Relaxed point defects in BaCaU2Pt4 (P2/c)

Each is one defect in a periodic cell, named by the atoms that it adds and removes. Nearby atoms may have rearranged, and its site needn't be the most stable one. Unless it was free, the lattice is the bulk crystal's, which may come from another functional.

One interstitial H atom (Ba4Ca4HPt16U8), relaxed in r2SCAN with the lattice free:
33
Lattice="-5.2871 0.0036 -5.8892 4.6467 11.4145 11.75 -2.7232 -22.8237 -29.3496" pbc="T T T"
Ca -5.516 -21.392 -30.87
U -7.195 -18.389 -29.349
U -4.512 -18.386 -26.45
Pt -4.555 -15.547 -26.461
Pt -1.852 -15.556 -23.457
Pt -3.514 -13.696 -22.029
Pt -0.875 -13.594 -19.089
Ba -3.844 -12.598 -19.089
Pt -3.837 -9.121 -19.09
Pt -1.1 -9.179 -16.215
Ba 1.795 -10.244 -16.136
H -1.473 -10.657 -15.508
Pt -2.807 -7.249 -14.665
U -5.792 -6.986 -14.724
Ca -1.513 -9.966 -13.196
Pt -0.249 -7.252 -11.766
U -0.192 -4.413 -11.786
U -3.191 -6.984 -11.726
Pt -3.131 -4.149 -11.732
Ca -1.836 -1.52 -10.285
U 2.44 -4.411 -8.768
Pt -0.546 -4.154 -8.843
Ba -5.117 -1.182 -7.363
Pt -2.157 -2.211 -7.336
Pt 0.483 -2.292 -4.408
Ca -2.472 -1.43 -4.42
Ba 0.499 1.187 -4.409
Pt -2.481 2.2 -4.425
Pt 0.186 2.283 -1.486
Pt -1.534 4.136 -0.041
Pt 1.194 4.157 2.955
U 1.155 6.993 2.962
U 3.814 6.981 5.836
